Relaxed structures: amorphous Si57N43 at 2.537 g/cm³

A learned potential made each cell by melting and quenching, and DFT then relaxed it at 0 K.

A cell of the glass, at a fixed density (N42Si56), relaxed in r2SCAN+rVV10:
98
Lattice="11.2253 0 0 0 11.2253 0 0 0 11.2253" pbc="T T T"
Si 1.618 5.054 0.016
Si 10.134 6.412 0.076
Si 6.189 1.971 0.198
N 2.274 0.683 0.344
N 2.385 3.544 0.43
N 2.348 9.067 0.518
N 2.678 6.287 0.608
N 0.063 5.282 0.78
Si 8.37 1.016 0.87
Si 8.318 7.731 1.06
N 5.371 6.048 1.39
Si 6.422 4.721 1.821
Si 2.032 0.707 2.044
Si 3.732 6.236 2.02
Si 8.692 9.967 1.956
Si 0.06 4.162 2.137
Si 10.195 1.911 2.158
Si 2.322 3.642 2.198
N 0.267 0.555 2.318
Si 2.437 9.004 2.283
Si 10.933 10.165 2.424
N 3.563 7.799 2.796
N 2.829 10.602 2.815
N 2.57 2.1 2.87
N 3.362 4.823 2.986
N 0.729 8.879 2.99
Si 7.285 7.975 3.316
N 8.327 9.456 3.627
N 9.423 2.006 3.743
Si 10.747 5.519 3.882
Si 4.941 7.788 4.081
Si 6.399 4.225 4.202
N 9.105 5.068 4.193
Si 0.198 7.766 4.32
Si 8.663 3.419 4.489
Si 3.254 10.971 4.491
Si 2.341 1.889 4.594
Si 4.048 4.519 4.644
Si 7.736 6.095 4.742
Si 10.324 1.434 5.09
N 0.681 2.096 5.057
N 0.523 5.023 5.241
Si 9.055 9.691 5.224
N 3.137 3.169 5.398
N 10.157 8.304 5.434
Si 4.805 9.686 5.611
N 10.258 11.04 5.586
N 9.717 2.993 6.045
Si 0.258 3.515 5.959
Si 1.322 6.411 6.01
Si 2.477 9.524 6.144
N 8.011 9.747 6.468
Si 3.558 5.712 6.642
Si 2.869 3.537 7.136
Si 7.96 5.979 7.149
Si 10.243 7.902 7.142
Si 6.613 9.941 7.284
Si 10.934 10.879 7.266
N 1.085 3.422 7.429
Si 8.773 3.751 7.427
N 0.287 6.729 7.395
Si 6.545 3.105 7.481
Si 2.098 0.078 7.733
N 4.728 6.347 7.76
N 8.822 7.275 7.994
N 10.867 9.282 7.955
N 9.928 0.568 8.319
Si 6.012 5.226 8.275
Si 2.856 8.864 8.307
N 6.384 8.591 8.401
N 6.858 0.056 8.487
Si 3.505 1.819 8.607
Si 4.848 7.884 8.623
N 9.874 3.914 8.808
Si 0.344 3.654 8.946
Si 5.879 1.445 8.968
Si 0.786 6.7 9.033
Si 8.467 11.167 9.132
Si 7.835 8.158 9.218
N 2.504 10.306 9.178
N 2.184 7.603 9.306
N 1.136 5.082 9.589
Si 10.508 9.199 9.669
N 8.794 9.519 9.659
Si 10.632 0.889 9.893
Si 8.974 4.855 9.948
N 0.525 2.233 9.993
N 5.882 5.181 10.035
N 10.878 7.53 10.143
N 4.621 7.671 10.377
N 9.003 0.906 10.5
N 0.106 10.54 10.483
Si 2.193 2.135 10.624
Si 6.995 4.041 10.817
N 7.364 7.428 10.804
Si 2.962 7.673 10.846
Si 1.84 10.42 10.753
Si 5.799 6.615 11.002

A cell of the glass, at a fixed density (N44Si58), relaxed in r2SCAN+rVV10:
102
Lattice="11.3692 0 0 0 11.3692 0 0 0 11.3692" pbc="T T T"
Si 8.489 4.895 0.025
Si 8.633 0.56 0.188
Si 3.271 7.742 0.29
Si 2.401 0.551 0.429
N 4.272 6.306 0.386
Si 0.267 7.445 0.424
N 6.485 9.804 0.427
N 6.75 4.964 0.478
Si 2.847 5.286 0.549
N 1.833 6.712 0.461
N 9.475 10.408 0.633
N 1.187 10.742 0.909
N 0.671 3.046 0.957
Si 4.874 10.185 1.138
Si 10.348 2.843 1.186
N 8.632 7.785 1.154
N 9.501 4.317 1.313
Si 8.115 9.399 1.255
N 7.631 0.943 1.545
N 3.586 8.96 1.512
N 2.851 1.529 1.808
N 2.809 4.376 2.012
Si 1.857 2.922 2.206
Si 6.361 4.738 2.222
Si 2.062 9.734 2.205
N 5.222 11.17 2.526
N 9.939 2.1 2.695
Si 9.265 7.171 2.746
Si 8.18 2.047 2.782
N 7.564 3.659 2.915
Si 0.291 8.325 2.899
N 7.657 9.703 2.894
Si 6.94 11.282 2.859
Si 8.993 4.806 2.99
Si 3.805 0.687 3.066
Si 4.184 4.564 3.073
N 2.656 10.785 3.545
N 1.058 2.826 3.768
N 7.756 0.927 4.057
Si 10.725 2.69 4.111
Si 6.935 6.33 4.054
Si 7.906 8.482 4.194
Si 4.4 2.581 4.303
N 9.995 4.274 4.345
Si 10.876 10.028 4.528
Si 3.514 6.312 4.696
Si 1.248 7.081 4.724
Si 9.113 0.35 5.046
Si 2.233 2.899 5.084
Si 1.84 10.626 5.119
N 10.208 1.686 5.46
N 0.045 6.3 5.804
Si 10.285 4.943 5.912
Si 6.087 9.77 5.974
Si 9.601 8.734 6.084
Si 5.25 3.507 6.267
Si 3.054 4.665 6.309
Si 7.089 5.317 6.309
Si 2.22 8.581 6.339
Si 4.503 7.811 6.396
Si 2.233 1.161 6.566
N 11.155 3.755 6.88
N 8.789 5.309 6.912
Si 8.329 10.49 6.942
Si 10.762 2.071 7.066
Si 11.183 7.283 7.262
N 0.808 1.188 7.622
Si 5.382 11.305 7.692
N 1.184 8.232 7.784
Si 4.251 2.075 7.852
Si 5.68 6.409 7.944
N 2.317 4.734 7.959
Si 0.574 4.541 8.238
N 9.609 1.799 8.359
N 10.945 5.987 8.442
Si 9.226 5.661 8.624
Si 9.316 0.128 8.87
Si 3.572 4.228 9.113
N 2.187 10.512 9.066
Si 1.041 0.44 9.161
N 4.97 5.315 9.232
N 5.261 10.388 9.166
Si 1.605 8.869 9.36
N 8.688 7.114 9.478
Si 6.995 7.643 9.492
N 0.146 3.513 9.589
Si 9.85 2.876 9.695
N 8.878 4.314 9.746
N 10.885 11.161 9.734
Si 3.69 10.195 9.902
N 7.968 11.351 10.011
N 3.182 8.52 10.116
Si 6.749 10.021 10.059
N 1.786 1.413 10.414
N 2.697 4.128 10.629
N 0.359 8.739 10.609
Si 1.336 3.035 10.716
Si 5.677 5.968 10.789
N 9.621 1.99 11.206
Si 9.346 6.92 11.174
Si 11.112 10.265 11.259
N 3.889 11.096 11.359

A cell of the glass, at a fixed density (N42Si56), relaxed in r2SCAN+rVV10:
98
Lattice="11.2253 0 0 0 11.2253 0 0 0 11.2253" pbc="T T T"
N 0.901 9.347 0.069
Si 2.161 3.221 0.327
Si 6.619 3.349 0.27
N 3.699 8.797 0.331
N 6.631 8.354 0.657
Si 3.963 10.489 0.708
Si 0.905 6 0.825
Si 7.699 6.901 0.786
Si 9.099 2.698 0.874
N 1.092 4.281 1.13
Si 6.914 10.056 1.115
N 10.881 0.251 1.446
N 2.511 11.13 1.534
N 3.243 2.672 1.614
Si 0.954 10.284 1.601
N 5.363 10.604 1.828
N 6.093 3.316 1.958
N 8.372 10.106 2.096
N 8.45 1.673 2.174
Si 9.43 0.257 2.426
Si 4.428 3.799 2.433
Si 0.221 3.525 2.489
Si 2.614 1.348 2.575
Si 1.511 6.897 2.908
Si 7.133 2.382 3.098
Si 7.986 6.766 3.146
N 1.063 2.028 3.166
Si 8.877 8.874 3.275
Si 3.922 6.21 3.368
Si 0.204 8.812 3.422
Si 5.132 11.06 3.514
N 3.674 0.797 3.819
N 6.149 1.236 3.918
N 10.169 0.136 4.01
N 4.308 3.467 4.155
Si 0.976 5.068 4.271
Si 0.182 1.324 4.534
Si 4.718 1.916 4.68
Si 6.172 6.957 4.667
N 8.246 9.568 4.771
N 5.172 9.965 4.891
Si 8.078 3.582 5.018
Si 3.355 4.669 5.028
Si 9.043 5.77 5.004
Si 9.397 10.681 5.41
Si 6.69 9.208 5.513
Si 0.702 8.959 5.789
N 2.085 10.017 5.869
Si 9.743 2.352 6.002
Si 3.809 9.585 6.088
Si 1.581 0.444 6.246
N 8.708 0.83 6.239
Si 0.102 5.927 6.293
N 4.767 1.843 6.361
N 6.897 3.689 6.353
Si 6.531 5.446 6.528
N 3.847 7.976 6.508
N 10.616 9.963 6.479
N 1.023 7.423 6.72
N 7.071 9.76 7.16
Si 3.566 1.006 7.257
Si 5.963 2.609 7.349
Si 4.272 5.057 7.288
Si 7.761 0.175 7.549
N 4.122 10.616 7.519
Si 2.682 7.536 7.632
Si 10.967 3.869 7.748
N 0.69 0.716 7.837
Si 10.684 10.714 8.092
N 6.583 1.224 8.342
N 5.007 3.764 8.272
N 3.21 5.976 8.32
Si 7.543 6.308 8.513
Si 7.061 8.706 8.603
N 9.048 11.101 8.633
N 3.088 1.912 8.682
Si 1.35 1.991 8.877
N 2.692 8.683 9.035
Si 4.137 9.775 9.004
Si 9.603 5.323 9.144
N 5.476 8.707 9.326
Si 4.199 2.964 9.555
Si 5.97 0.725 10.023
Si 8.491 10.092 9.952
Si 3.307 5.748 10.068
Si 10.854 10.073 10.294
N 4.452 11.01 10.29
N 3.178 4.05 10.421
N 1.125 2.03 10.643
N 5.507 2.302 10.57
Si 6.447 5.545 10.557
N 4.844 6.322 10.714
Si 2.228 8.362 10.675
N 2.003 6.623 10.815
Si 5.167 8.022 10.915
N 7.224 11.014 10.872
Si 10.849 1.151 11.141
Si 9.883 6.296 11.159

A cell of the glass, at a fixed density (N44Si58), relaxed in r2SCAN+rVV10:
102
Lattice="11.3692 0 0 0 11.3692 0 0 0 11.3692" pbc="T T T"
Si 0.07 0.905 0.123
Si 5.16 0.452 0.194
Si 2.611 6.238 0.218
Si 6.291 6.394 0.28
Si 6.509 8.711 0.336
Si 1.97 8.983 0.266
Si 2.881 0.514 0.417
Si 2.807 3.4 0.414
Si 11.185 3.242 0.506
N 7.437 5.189 0.745
N 3.108 7.763 0.686
N 0.329 8.692 0.746
N 9.906 6.404 0.789
Si 9.152 0.257 1.072
N 2.547 10.334 1.157
N 2.643 1.98 1.397
N 2.897 4.885 1.494
N 10.873 11.212 1.47
Si 4.542 8.126 1.579
Si 7.012 3.776 1.688
N 5.214 6.51 1.65
Si 8.104 9.681 1.879
N 11.096 4.179 2.018
Si 11.118 9.63 2.085
Si 10.643 5.813 2.273
Si 4.453 5.245 2.44
Si 4.992 0.421 2.658
N 5.543 3.988 2.655
N 9.555 8.936 2.673
Si 9.138 1.92 2.873
N 8.26 3.505 2.907
Si 2.663 10.037 2.865
Si 2.853 2.037 3.145
Si 1.989 5.069 3.108
N 0.79 6.372 3.107
N 3.835 8.692 3.1
N 1.075 9.374 3.26
N 3.275 0.239 3.393
Si 11.22 3.102 3.407
N 9.399 6.134 3.427
Si 6.692 10.469 3.541
Si 5.068 2.591 3.619
N 1.625 3.303 3.615
N 3.487 5.823 3.746
Si 9.339 7.785 4.003
Si 0.892 7.86 4.121
Si 8.884 4.663 4.17
Si 3.801 7.454 4.349
Si 8.083 0.624 4.567
N 10.262 3.707 4.743
N 10.78 8.026 4.968
N 7.995 7.959 5.113
N 2.288 7.743 5.2
Si 6.502 8.901 5.178
N 5.16 7.706 5.349
Si 6.461 2.107 5.429
N 8.012 5.184 5.586
Si 9.924 2.806 6.284
Si 8.041 6.732 6.388
Si 7.721 3.703 6.537
Si 9.17 0.175 6.56
Si 10.571 8.487 6.605
Si 2.274 8.024 6.84
N 6.187 9.43 6.85
N 10.311 10.211 6.935
Si 5.342 7.921 7.086
N 9.527 7.177 7.266
N 0.766 8.268 7.473
Si 5.636 1.71 7.589
Si 4.029 3.491 7.645
N 6.652 6.749 7.556
N 3.689 8.302 7.731
N 8.011 0.12 7.766
Si 1.946 2.531 7.865
Si 6.511 10.801 7.911
Si 11.139 3.512 8.126
Si 10.947 10.808 8.525
Si 1.762 0.399 8.847
N 11.33 5.202 8.763
Si 10.013 6.455 8.772
Si 7.06 3.208 8.922
Si 6.928 5.645 8.927
Si 3.36 9.63 9.026
Si 0.467 8.833 9.13
Si 9.333 2.815 9.574
N 8.572 5.906 9.623
Si 4.386 4.704 9.708
N 10.681 7.713 9.74
N 2.001 8.953 9.924
Si 1.199 5.081 9.993
N 2.914 5.54 10.02
Si 5.584 10.079 10.014
Si 9.599 0.587 10.085
N 5.648 5.916 10.083
N 1.599 0.59 10.627
N 4.377 3.499 11.006
N 1.28 3.623 10.951
N 9.731 3.755 11.049
Si 5.948 2.602 11.164
Si 8.924 5.28 11.25
N 0.973 6.244 11.253
Si 11.063 7.323 11.348

A cell of the glass, at a fixed density (N42Si56), relaxed in r2SCAN+rVV10:
98
Lattice="11.2253 0 0 0 11.2253 0 0 0 11.2253" pbc="T T T"
Si 6.269 5.13 0.121
N 6.693 1.541 0.329
Si 5.262 0.416 0.385
N 1.304 1.622 0.362
Si 11.197 0.551 0.59
N 3.771 1.31 0.576
N 9.493 0.988 0.683
N 2.835 3.927 1.034
Si 10.865 7.653 1.112
Si 8.637 8.568 1.057
N 2.671 6.867 1.277
Si 6.479 7.275 1.281
Si 6.67 3.059 1.397
Si 2.536 2.225 1.527
Si 5.091 9.346 1.765
Si 2.256 5.321 2.013
N 8.26 2.91 2.129
N 0.299 11.093 2.167
Si 9.036 1.341 2.314
Si 2.896 8.375 2.253
Si 11.013 5.525 2.365
Si 0.751 9.41 2.513
N 10.411 2.088 3.1
Si 9.546 3.625 3.134
N 8.22 0.09 3.168
N 2.118 1.908 3.238
Si 8.295 9.514 3.224
Si 0.536 1.078 3.428
Si 5.818 2.477 3.518
Si 7.241 6.436 3.46
Si 5.961 9.352 3.921
Si 6.765 0.421 4.127
Si 3.107 5.58 4.216
Si 11.078 6.684 4.39
Si 2.043 7.611 4.374
Si 7.054 4.224 4.55
Si 5.226 6.877 4.468
N 4.533 2.571 4.741
N 8.759 3.73 4.718
Si 2.846 2.551 4.785
N 2.275 4.185 4.931
Si 9.658 8.527 4.932
Si 0.477 9.768 4.891
N 0.543 0.305 5.028
N 1.896 8.917 5.606
N 11.125 5.587 5.785
N 11.107 2.838 5.99
Si 0.936 4.248 6.019
Si 5.571 3.041 6.134
Si 9.403 3.113 6.183
Si 6.985 1.057 6.38
Si 0.651 1.364 6.433
N 2.347 1.923 6.479
Si 6.103 6.953 6.599
Si 8.43 7.313 6.604
N 8.657 1.598 6.822
Si 10.063 5.817 7.158
Si 2.211 8.638 7.245
Si 5.856 9.241 7.27
N 6.435 10.949 7.404
N 4.561 3.598 7.47
N 9.283 4.27 7.48
N 1.678 4.323 7.589
N 2.582 7.035 7.7
Si 2.901 3.091 7.769
N 4.041 9.169 7.867
N 11.127 0.742 8.001
N 5.321 6.362 8.115
N 0.95 9.187 8.32
Si 9.366 1.232 8.352
Si 1.592 5.789 8.414
N 11.187 6.439 8.391
Si 5.588 4.607 8.566
Si 4.016 7.42 8.59
Si 8.217 4.095 8.864
Si 8.094 7.767 8.884
N 6.739 8.909 8.865
Si 0.768 10.757 9.034
Si 6.708 10.589 9.092
Si 11.145 7.97 9.201
N 9.581 8.673 9.289
N 8.716 2.459 9.47
N 2.872 2.792 9.512
Si 3.774 9.917 9.51
N 2.446 11.109 9.533
N 8.336 11.214 9.6
N 2.38 5.647 9.98
N 5.212 10.883 10.005
N 3.483 8.234 10.097
N 4.968 4.555 10.229
Si 2.624 1.359 10.445
Si 8.351 5.81 10.396
Si 9.409 9.93 10.449
Si 3.276 4.22 10.54
N 11.005 10.697 10.461
Si 8.252 1.402 10.77
N 0.621 7.732 10.796
Si 2.285 7.179 10.872

A cell of the glass, at a fixed density (N44Si58), relaxed in r2SCAN+rVV10:
102
Lattice="11.3692 0 0 0 11.3692 0 0 0 11.3692" pbc="T T T"
N 2.061 2.142 0.334
Si 4.498 8.902 0.427
Si 9.746 0.957 0.483
Si 8.923 10.146 0.525
Si 0.273 5.569 0.704
N 4.233 7.235 0.771
Si 10.804 8.494 0.847
N 2.905 9.665 0.852
Si 9.339 3.71 0.997
N 10.353 6.788 1.007
N 11.295 0.444 1.098
Si 8.612 6.609 1.188
N 1.909 5.762 1.269
N 10.982 4.129 1.391
Si 6.43 11.071 1.518
N 8.988 2.126 1.621
N 5.714 9.466 1.55
Si 6.382 4.648 1.81
N 8.329 4.923 1.971
Si 2.503 2.089 2.055
N 8.061 10.584 2.085
Si 4.922 6.569 2.218
N 3.382 0.599 2.5
N 7.995 7.582 2.503
Si 2.766 10.333 2.508
N 3.308 3.543 2.717
Si 6.36 8.238 2.684
Si 0.22 0.515 2.774
Si 2.493 5.155 2.787
N 1.004 2.057 2.965
Si 0.139 3.566 2.99
Si 0.3 8.924 3
Si 5.033 0.876 3.067
N 1.138 10.448 3.09
N 6.134 3.805 3.242
Si 9.112 1.948 3.425
N 3.597 6.339 3.41
N 10.08 0.544 3.612
N 10.081 9.135 3.625
Si 9.057 10.527 3.583
Si 4.678 3.046 3.701
N 1.045 4.861 3.706
Si 9.059 4.877 3.721
N 9.981 3.415 3.79
N 3.516 9.291 3.754
N 1.099 7.652 3.919
Si 9.062 7.769 3.864
N 9.981 6.291 4.063
Si 2.822 7.718 4.284
N 6.13 8.683 4.357
N 5.491 0.038 4.528
N 7.724 1.843 4.556
Si 0.297 6.203 4.561
Si 6.857 3.382 4.723
Si 4.871 9.817 4.739
N 7.914 4.705 4.968
N 8.113 10.471 5.039
Si 7.599 8.785 5.296
Si 7.012 0.402 5.373
N 5.288 3.131 5.454
N 2.878 7.479 6.003
N 0.443 5.938 6.299
N 4.539 9.831 6.438
Si 8.333 5.226 6.594
N 6.673 0.345 7.134
Si 7.525 7.351 7.114
Si 3.963 8.316 7.057
Si 5.134 3.233 7.229
Si 1.939 6.317 7.206
Si 10.512 5.467 7.484
Si 5.232 10.802 7.732
Si 7.386 3.63 8.035
Si 4.1 5.254 8.022
Si 5.538 7.158 8.167
N 1.532 7.499 8.435
N 8.496 2.242 8.464
N 10.814 3.979 8.469
Si 2.132 11.043 8.629
Si 7.582 0.74 8.677
N 10.285 6.864 8.656
Si 4.159 1.457 8.836
Si 8.778 7.678 8.989
Si 1.041 4.449 9.096
Si 2.87 8.337 9.173
Si 9.805 2.934 9.457
Si 0.325 7.188 9.593
Si 5.755 9.103 9.593
Si 8.048 9.877 9.686
Si 2.561 2.863 10.149
Si 7.501 4.639 10.138
N 1.441 11.192 10.222
Si 4.038 4.59 10.275
N 0.692 5.678 10.396
N 10.599 1.749 10.47
Si 5.98 1.132 10.559
N 9.019 3.909 10.705
Si 7.298 6.887 10.671
N 0.419 8.516 10.78
Si 1.823 9.6 10.83
Si 0.752 1.123 11.136
Si 5.868 3.45 11.232
Si 2.97 6.377 11.315
